Relaxed structures from a DFT study of NO adsorbed on Mo(111)

They can include metastable forms and reference structures, such as a clean host or a free molecule. Learned potentials proposed many of the starting structures, and made any amorphous part.

A slab (Mo84NO), relaxed in rev-vdW-DF2 with the first 42 atoms held:
86
Lattice="11.7814 0 0 -5.8907 10.203 0 0 0 25" pbc="T T F"
Mo 9.257 0.486 6
Mo 1.683 1.943 6
Mo 5.891 3.401 6
Mo -1.683 4.859 6
Mo 2.525 6.316 6
Mo 6.732 7.774 6
Mo -0.841 9.231 6
Mo 6.732 0.972 6.909
Mo -0.841 2.429 6.909
Mo 3.366 3.887 6.909
Mo 7.574 5.344 6.909
Mo 0 6.802 6.909
Mo 4.208 8.26 6.909
Mo -3.366 9.717 6.909
Mo 0 0 7.818
Mo 4.208 1.458 7.818
Mo 8.415 2.915 7.818
Mo 0.842 4.373 7.818
Mo 5.049 5.83 7.818
Mo -2.525 7.288 7.818
Mo 1.683 8.745 7.818
Mo 9.257 0.486 8.727
Mo 1.683 1.943 8.727
Mo 5.891 3.401 8.727
Mo -1.683 4.859 8.727
Mo 2.525 6.316 8.727
Mo 6.732 7.774 8.727
Mo -0.841 9.231 8.727
Mo 6.732 0.972 9.636
Mo -0.841 2.429 9.636
Mo 3.366 3.887 9.636
Mo 7.574 5.344 9.636
Mo 0 6.802 9.636
Mo 4.208 8.26 9.636
Mo -3.366 9.717 9.636
Mo 0 0 10.545
Mo 4.208 1.458 10.545
Mo 8.415 2.915 10.545
Mo 0.842 4.373 10.545
Mo 5.049 5.83 10.545
Mo -2.525 7.288 10.545
Mo 1.683 8.745 10.545
Mo 9.264 0.482 11.464
Mo 1.682 1.945 11.464
Mo 5.896 3.406 11.455
Mo -1.689 4.864 11.468
Mo 2.52 6.319 11.463
Mo 6.736 7.772 11.473
Mo -0.848 9.226 11.464
Mo 6.734 0.964 12.392
Mo -0.845 2.418 12.405
Mo 3.358 3.883 12.389
Mo 7.571 5.346 12.404
Mo -0.012 6.795 12.407
Mo 4.211 8.251 12.406
Mo -3.37 9.718 12.391
Mo 4.222 1.479 13.268
Mo 8.423 2.907 13.286
Mo 0.817 4.375 13.296
Mo 5.035 5.823 13.289
Mo -2.548 7.292 13.308
Mo 1.678 8.74 13.286
Mo -5.88 10.194 13.274
Mo 9.284 0.479 14.3
Mo 1.633 1.943 14.277
Mo 5.886 3.398 14.26
Mo -1.687 4.871 14.296
Mo 2.491 6.3 14.273
Mo -0.832 9.197 14.269
Mo 6.7 7.769 14.396
Mo 6.729 0.958 15.001
Mo -0.86 2.404 15.045
Mo 3.349 3.886 15.005
Mo 7.555 5.27 15.016
Mo 4.137 8.242 15.022
Mo -3.255 9.869 15.014
Mo -0.028 6.793 15.051
Mo 4.26 1.503 15.75
Mo 8.408 2.893 15.749
Mo 0.831 4.372 15.748
Mo 5.008 5.785 15.743
Mo 1.67 8.742 15.748
Mo -2.661 7.304 15.76
Mo 5.838 10.104 15.852
N -4.338 8.583 16.215
O -5.102 9.033 17.319

A slab (Mo84NO), relaxed in rev-vdW-DF2 with the first 42 atoms held:
86
Lattice="11.7814 0 0 -5.8907 10.203 0 0 0 25" pbc="T T F"
Mo 9.257 0.486 6
Mo 1.683 1.943 6
Mo 5.891 3.401 6
Mo -1.683 4.859 6
Mo 2.525 6.316 6
Mo 6.732 7.774 6
Mo -0.841 9.231 6
Mo 6.732 0.972 6.909
Mo -0.841 2.429 6.909
Mo 3.366 3.887 6.909
Mo 7.574 5.344 6.909
Mo 0 6.802 6.909
Mo 4.208 8.26 6.909
Mo -3.366 9.717 6.909
Mo 0 0 7.818
Mo 4.208 1.458 7.818
Mo 8.415 2.915 7.818
Mo 0.842 4.373 7.818
Mo 5.049 5.83 7.818
Mo -2.525 7.288 7.818
Mo 1.683 8.745 7.818
Mo 9.257 0.486 8.727
Mo 1.683 1.943 8.727
Mo 5.891 3.401 8.727
Mo -1.683 4.859 8.727
Mo 2.525 6.316 8.727
Mo 6.732 7.774 8.727
Mo -0.841 9.231 8.727
Mo 6.732 0.972 9.636
Mo -0.841 2.429 9.636
Mo 3.366 3.887 9.636
Mo 7.574 5.344 9.636
Mo 0 6.802 9.636
Mo 4.208 8.26 9.636
Mo -3.366 9.717 9.636
Mo 0 0 10.545
Mo 4.208 1.458 10.545
Mo 8.415 2.915 10.545
Mo 0.842 4.373 10.545
Mo 5.049 5.83 10.545
Mo -2.525 7.288 10.545
Mo 1.683 8.745 10.545
Mo 9.257 0.481 11.467
Mo 1.681 1.941 11.468
Mo 5.889 3.398 11.465
Mo -1.686 4.864 11.462
Mo 2.526 6.318 11.468
Mo 6.736 7.773 11.47
Mo -0.843 9.238 11.47
Mo 3.355 3.89 12.348
Mo 6.731 0.96 12.391
Mo -0.841 2.422 12.393
Mo 7.572 5.351 12.392
Mo 0.002 6.804 12.401
Mo 4.211 8.247 12.415
Mo -3.359 9.716 12.407
Mo 4.198 1.473 13.312
Mo 8.417 2.91 13.286
Mo 0.83 4.376 13.281
Mo 5.03 5.805 13.287
Mo -2.528 7.295 13.295
Mo 1.686 8.75 13.298
Mo 5.885 10.192 13.3
Mo 5.912 3.405 14.194
Mo 9.263 0.481 14.288
Mo 1.69 1.917 14.259
Mo -1.683 4.863 14.269
Mo 2.546 6.328 14.279
Mo 6.713 7.765 14.287
Mo -0.842 9.252 14.297
Mo 6.735 0.972 15.025
Mo -0.837 2.421 15.014
Mo 3.266 3.882 15.016
Mo 7.566 5.343 15.006
Mo 0.009 6.805 15.017
Mo -3.36 9.715 15.038
Mo 4.222 8.224 15.051
Mo 8.425 2.907 15.738
Mo -2.521 7.3 15.744
Mo 1.674 8.753 15.749
Mo 5.876 10.202 15.749
Mo 0.769 4.381 15.751
Mo 5.12 5.751 15.849
Mo 4.303 1.511 15.874
N 4.349 3.355 16.646
O 4.958 4.325 17.341

A slab (Mo84NO), relaxed in rev-vdW-DF2 with the first 42 atoms held:
86
Lattice="11.7814 0 0 -5.8907 10.203 0 0 0 25" pbc="T T F"
Mo 9.257 0.486 6
Mo 1.683 1.943 6
Mo 5.891 3.401 6
Mo -1.683 4.859 6
Mo 2.525 6.316 6
Mo 6.732 7.774 6
Mo -0.841 9.231 6
Mo 6.732 0.972 6.909
Mo -0.841 2.429 6.909
Mo 3.366 3.887 6.909
Mo 7.574 5.344 6.909
Mo 0 6.802 6.909
Mo 4.208 8.26 6.909
Mo -3.366 9.717 6.909
Mo 0 0 7.818
Mo 4.208 1.458 7.818
Mo 8.415 2.915 7.818
Mo 0.842 4.373 7.818
Mo 5.049 5.83 7.818
Mo -2.525 7.288 7.818
Mo 1.683 8.745 7.818
Mo 9.257 0.486 8.727
Mo 1.683 1.943 8.727
Mo 5.891 3.401 8.727
Mo -1.683 4.859 8.727
Mo 2.525 6.316 8.727
Mo 6.732 7.774 8.727
Mo -0.841 9.231 8.727
Mo 6.732 0.972 9.636
Mo -0.841 2.429 9.636
Mo 3.366 3.887 9.636
Mo 7.574 5.344 9.636
Mo 0 6.802 9.636
Mo 4.208 8.26 9.636
Mo -3.366 9.717 9.636
Mo 0 0 10.545
Mo 4.208 1.458 10.545
Mo 8.415 2.915 10.545
Mo 0.842 4.373 10.545
Mo 5.049 5.83 10.545
Mo -2.525 7.288 10.545
Mo 1.683 8.745 10.545
Mo 9.257 0.486 11.459
Mo 1.689 1.945 11.467
Mo 5.889 3.401 11.484
Mo -1.686 4.856 11.459
Mo 2.53 6.31 11.465
Mo 6.732 7.767 11.464
Mo -0.84 9.239 11.46
Mo 6.731 0.98 12.405
Mo -0.838 2.426 12.392
Mo 3.363 3.872 12.401
Mo 7.557 5.335 12.41
Mo 0.002 6.798 12.383
Mo 4.213 8.253 12.396
Mo -3.364 9.716 12.395
Mo 4.207 1.467 13.299
Mo 8.421 2.915 13.296
Mo 0.833 4.37 13.295
Mo 5.036 5.806 13.301
Mo -2.523 7.287 13.277
Mo 1.686 8.748 13.284
Mo 5.886 10.196 13.286
Mo 2.534 6.335 14.247
Mo 9.268 0.484 14.266
Mo 1.692 1.921 14.294
Mo -1.689 4.86 14.262
Mo 6.738 7.787 14.272
Mo -0.841 9.23 14.265
Mo 5.885 3.421 14.462
Mo 6.792 0.919 15.021
Mo -0.841 2.42 15.014
Mo 7.604 5.386 15.029
Mo 0.006 6.806 14.998
Mo 4.218 8.242 15.026
Mo -3.367 9.688 15.018
Mo 3.206 3.903 15.092
Mo 8.45 2.908 15.747
Mo -2.516 7.285 15.747
Mo 5.876 10.199 15.741
Mo 4.25 1.352 15.797
Mo 0.734 4.413 15.773
Mo 5.074 5.864 15.767
Mo 1.667 8.742 15.751
N 4.865 3.195 16.298
O 4.25 4.312 16.958

A slab (Mo84NO), relaxed in rev-vdW-DF2 with the first 42 atoms held:
86
Lattice="11.7814 0 0 -5.8907 10.203 0 0 0 25" pbc="T T F"
Mo 9.257 0.486 6
Mo 1.683 1.943 6
Mo 5.891 3.401 6
Mo -1.683 4.859 6
Mo 2.525 6.316 6
Mo 6.732 7.774 6
Mo -0.841 9.231 6
Mo 6.732 0.972 6.909
Mo -0.841 2.429 6.909
Mo 3.366 3.887 6.909
Mo 7.574 5.344 6.909
Mo 0 6.802 6.909
Mo 4.208 8.26 6.909
Mo -3.366 9.717 6.909
Mo 0 0 7.818
Mo 4.208 1.458 7.818
Mo 8.415 2.915 7.818
Mo 0.842 4.373 7.818
Mo 5.049 5.83 7.818
Mo -2.525 7.288 7.818
Mo 1.683 8.745 7.818
Mo 9.257 0.486 8.727
Mo 1.683 1.943 8.727
Mo 5.891 3.401 8.727
Mo -1.683 4.859 8.727
Mo 2.525 6.316 8.727
Mo 6.732 7.774 8.727
Mo -0.841 9.231 8.727
Mo 6.732 0.972 9.636
Mo -0.841 2.429 9.636
Mo 3.366 3.887 9.636
Mo 7.574 5.344 9.636
Mo 0 6.802 9.636
Mo 4.208 8.26 9.636
Mo -3.366 9.717 9.636
Mo 0 0 10.545
Mo 4.208 1.458 10.545
Mo 8.415 2.915 10.545
Mo 0.842 4.373 10.545
Mo 5.049 5.83 10.545
Mo -2.525 7.288 10.545
Mo 1.683 8.745 10.545
Mo 9.26 0.484 11.473
Mo 1.676 1.938 11.464
Mo 5.898 3.397 11.464
Mo -1.684 4.86 11.464
Mo 2.53 6.321 11.455
Mo 6.727 7.779 11.468
Mo -0.846 9.234 11.463
Mo 6.735 0.963 12.407
Mo -0.846 2.43 12.39
Mo 3.368 3.879 12.392
Mo 7.57 5.334 12.405
Mo -0.008 6.798 12.389
Mo 4.205 8.261 12.404
Mo -3.378 9.71 12.407
Mo 11.758 0.003 13.309
Mo 4.202 1.452 13.286
Mo 8.425 2.906 13.273
Mo 0.856 4.394 13.268
Mo 5.057 5.822 13.286
Mo -2.549 7.29 13.296
Mo 1.668 8.738 13.289
Mo 1.693 1.909 14.269
Mo 5.918 3.394 14.3
Mo -1.734 4.858 14.277
Mo 2.52 6.312 14.261
Mo 6.728 7.787 14.297
Mo -0.875 9.215 14.273
Mo 9.226 0.481 14.396
Mo 6.661 0.954 15.021
Mo -0.732 2.58 15.013
Mo 3.362 3.873 15.001
Mo 7.555 5.318 15.044
Mo -0.017 6.801 15.005
Mo 4.189 8.185 15.016
Mo -3.394 9.707 15.052
Mo 4.195 1.454 15.748
Mo 0.893 4.417 15.749
Mo 5.042 5.808 15.749
Mo -2.535 7.287 15.748
Mo 1.643 8.7 15.742
Mo 11.643 0.017 15.761
Mo 8.363 2.817 15.85
N 9.969 1.295 16.216
O 9.202 1.748 17.318

A slab (Mo84NO), relaxed in rev-vdW-DF2 with the first 42 atoms held:
86
Lattice="11.7814 0 0 -5.8907 10.203 0 0 0 25" pbc="T T F"
Mo 9.257 0.486 6
Mo 1.683 1.943 6
Mo 5.891 3.401 6
Mo -1.683 4.859 6
Mo 2.525 6.316 6
Mo 6.732 7.774 6
Mo -0.841 9.231 6
Mo 6.732 0.972 6.909
Mo -0.841 2.429 6.909
Mo 3.366 3.887 6.909
Mo 7.574 5.344 6.909
Mo 0 6.802 6.909
Mo 4.208 8.26 6.909
Mo -3.366 9.717 6.909
Mo 0 0 7.818
Mo 4.208 1.458 7.818
Mo 8.415 2.915 7.818
Mo 0.842 4.373 7.818
Mo 5.049 5.83 7.818
Mo -2.525 7.288 7.818
Mo 1.683 8.745 7.818
Mo 9.257 0.486 8.727
Mo 1.683 1.943 8.727
Mo 5.891 3.401 8.727
Mo -1.683 4.859 8.727
Mo 2.525 6.316 8.727
Mo 6.732 7.774 8.727
Mo -0.841 9.231 8.727
Mo 6.732 0.972 9.636
Mo -0.841 2.429 9.636
Mo 3.366 3.887 9.636
Mo 7.574 5.344 9.636
Mo 0 6.802 9.636
Mo 4.208 8.26 9.636
Mo -3.366 9.717 9.636
Mo 0 0 10.545
Mo 4.208 1.458 10.545
Mo 8.415 2.915 10.545
Mo 0.842 4.373 10.545
Mo 5.049 5.83 10.545
Mo -2.525 7.288 10.545
Mo 1.683 8.745 10.545
Mo 9.258 0.488 11.468
Mo 1.687 1.943 11.47
Mo 5.889 3.408 11.47
Mo -1.683 4.854 11.467
Mo 2.523 6.314 11.468
Mo 6.73 7.771 11.466
Mo -0.844 9.236 11.463
Mo 4.196 8.263 12.349
Mo 6.734 0.974 12.401
Mo -0.838 2.417 12.414
Mo 3.373 3.885 12.407
Mo 7.572 5.333 12.391
Mo 0.001 6.794 12.393
Mo -3.368 9.724 12.392
Mo 4.204 1.464 13.295
Mo 8.418 2.92 13.298
Mo 0.836 4.362 13.3
Mo 5.04 5.846 13.312
Mo -2.522 7.283 13.286
Mo 1.671 8.748 13.281
Mo 5.872 10.178 13.287
Mo 6.753 7.778 14.194
Mo 9.279 0.497 14.28
Mo 1.664 1.935 14.288
Mo 5.889 3.422 14.297
Mo -1.677 4.854 14.288
Mo 2.531 6.29 14.259
Mo -0.842 9.236 14.269
Mo 6.741 0.974 15.018
Mo 3.372 3.884 15.038
Mo 7.577 5.344 15.024
Mo 0.005 6.794 15.014
Mo 4.108 8.254 15.016
Mo -3.373 9.715 15.006
Mo -0.828 2.393 15.051
Mo 4.211 1.468 15.744
Mo 8.406 2.922 15.748
Mo 0.827 4.371 15.749
Mo -2.515 7.279 15.738
Mo 1.611 8.752 15.75
Mo -5.82 10.125 15.848
Mo 5.144 5.883 15.873
N 5.196 7.728 16.643
O 5.803 8.696 17.341
